Relaxed surfaces of Ni17Fe15 (R-3m)

Miller indices refer to the conventional cell with roughly a = 9.9 Å, c = 12.2 Å. A slab's termination, or an adsorbate's site, needn't be the most stable one. Unless it was free, the lattice is the bulk crystal's, which may come from another functional.

A (11-20) slab (45 Fe and 51 Ni atoms, net moment 151.7 μB), relaxed in PBEsol with the first 32 atoms held:
96
Lattice="7.0141 0 0 0.007 9.917 0 0 0 27.7842" pbc="T T F"
Ni 0 0 12.031
Ni 3.507 0 12.031
Fe 0.015 2.465 12.031
Ni 3.516 2.473 12.031
Fe 0.003 4.958 12.031
Ni 3.511 4.958 12.031
Ni 3.505 7.444 12.031
Fe 7.006 7.452 12.031
Ni 1.759 1.243 13.274
Fe 5.272 1.223 13.273
Fe 1.755 3.718 13.272
Ni 5.268 3.711 13.27
Ni 1.753 6.206 13.27
Fe 5.266 6.199 13.272
Fe 1.749 8.694 13.273
Ni 5.262 8.674 13.274
Ni 0 0 14.518
Fe 3.507 0 14.51
Ni 0.002 2.479 14.511
Fe 3.509 2.479 14.511
Ni 0.003 4.958 14.505
Fe 3.511 4.958 14.513
Ni 0.005 7.438 14.511
Fe 3.512 7.438 14.511
Fe 1.746 3.735 15.75
Ni 5.259 3.716 15.749
Ni 1.762 6.201 15.749
Fe 5.275 6.182 15.75
Ni 1.75 1.248 15.753
Fe 5.263 1.241 15.751
Fe 1.758 8.676 15.751
Ni 5.271 8.669 15.753
Fe 0 0 7.111
Fe 6.986 2.507 7.114
Fe 0.036 7.41 7.114
Ni 3.507 0 7.203
Ni 3.499 2.481 7.202
Ni 0.003 4.958 7.171
Ni 3.511 4.958 7.198
Ni 3.522 7.436 7.202
Fe 5.263 1.24 8.247
Fe 1.745 3.739 8.249
Fe 5.276 6.178 8.249
Fe 1.758 8.677 8.247
Ni 1.712 1.253 8.27
Ni 5.28 3.715 8.302
Ni 1.741 6.202 8.302
Ni 5.309 8.664 8.27
Ni 0 0 9.541
Fe 3.507 0 9.542
Ni 0.002 2.478 9.548
Fe 3.507 2.478 9.544
Fe 3.511 4.958 9.545
Ni 0.005 7.439 9.548
Fe 3.514 7.439 9.544
Ni 0.003 4.958 9.572
Ni 1.757 1.241 10.788
Fe 5.276 1.222 10.78
Fe 1.749 3.716 10.784
Ni 5.269 3.708 10.8
Ni 1.752 6.209 10.8
Fe 5.272 6.201 10.784
Fe 1.745 8.695 10.78
Ni 5.264 8.676 10.788
Fe 0 0 16.997
Ni 3.507 0 16.986
Ni 3.5 2.487 16.989
Fe 7.003 2.49 17
Ni 0.003 4.958 16.995
Ni 3.511 4.958 16.99
Fe 0.018 7.426 17
Ni 3.521 7.43 16.989
Ni 1.762 1.245 18.194
Fe 1.762 3.737 18.25
Ni 5.248 3.712 18.196
Ni 1.773 6.205 18.196
Fe 5.259 6.18 18.25
Ni 5.259 8.672 18.194
Fe 5.236 1.238 18.251
Fe 1.785 8.679 18.251
Ni 0 0 19.472
Fe 3.507 0 19.546
Fe 3.509 2.485 19.54
Ni 7.015 2.473 19.475
Ni 0.003 4.958 19.472
Fe 3.511 4.958 19.543
Ni 0.007 7.444 19.475
Fe 3.512 7.432 19.54
Ni 1.729 1.237 20.571
Ni 5.298 3.726 20.571
Ni 1.723 6.191 20.571
Ni 5.292 8.68 20.571
Fe 5.289 1.243 20.676
Fe 1.719 3.714 20.677
Fe 5.302 6.203 20.677
Fe 1.732 8.674 20.676

A (10-11) slab (30 Fe and 34 Ni atoms, net moment 101.3 μB), relaxed in PBEsol with the first 32 atoms held:
64
Lattice="7.0141 0 0 -0.0035 7.0141 0 0 0 26.438" pbc="T T F"
Ni 0.002 0.002 10.59
Fe 3.509 0.002 10.59
Ni 1.75 1.751 10.597
Fe 5.263 1.754 10.59
Fe 0 3.509 10.59
Ni 3.507 3.509 10.59
Fe 1.751 5.264 10.59
Ni 5.264 5.267 10.583
Ni 5.259 0.003 12.339
Ni 3.502 1.752 12.348
Ni 1.75 3.503 12.348
Fe 5.263 3.51 12.345
Ni 0 5.259 12.339
Fe 3.507 5.265 12.345
Fe 7.003 1.746 12.354
Fe 1.742 7.004 12.354
Ni 0.003 0.003 14.097
Ni 3.511 0.003 14.097
Fe 1.746 1.747 14.11
Ni 5.259 1.761 14.097
Ni 0.002 3.511 14.097
Fe 3.509 3.511 14.097
Ni 1.759 5.26 14.097
Fe 5.272 5.274 14.084
Fe 5.275 0.018 15.841
Fe 3.511 1.757 15.849
Fe 1.755 3.511 15.849
Ni 5.268 3.518 15.846
Fe 0.015 5.275 15.841
Ni 3.516 5.27 15.846
Ni 1.762 0.004 15.855
Ni 0.003 1.762 15.855
Fe 3.503 3.505 7.037
Fe 1.725 1.726 7.081
Fe 5.283 5.285 7.067
Ni 5.245 1.759 7.171
Ni 7.007 3.5 7.175
Ni 1.757 5.246 7.171
Ni 3.496 7.009 7.175
Ni 7 7.004 7.157
Fe 5.269 0.007 8.8
Fe 3.496 1.767 8.802
Fe 1.765 3.497 8.802
Ni 5.245 3.527 8.834
Ni 3.524 5.247 8.834
Fe 0.005 5.269 8.8
Ni 1.754 0.009 8.851
Ni 0.009 1.754 8.851
Ni 0.02 0.02 17.61
Fe 3.502 0.001 17.626
Ni 1.744 1.745 17.606
Fe 5.27 1.76 17.63
Fe -0.001 3.502 17.626
Ni 3.527 3.529 17.597
Fe 1.757 5.27 17.63
Ni 5.256 5.259 17.595
Ni 5.262 0.001 19.278
Ni 3.511 1.762 19.275
Ni 1.76 3.512 19.275
Ni -0.002 5.262 19.278
Fe 6.997 1.777 19.373
Fe 5.28 3.498 19.368
Fe 3.495 5.282 19.368
Fe 1.774 6.998 19.373
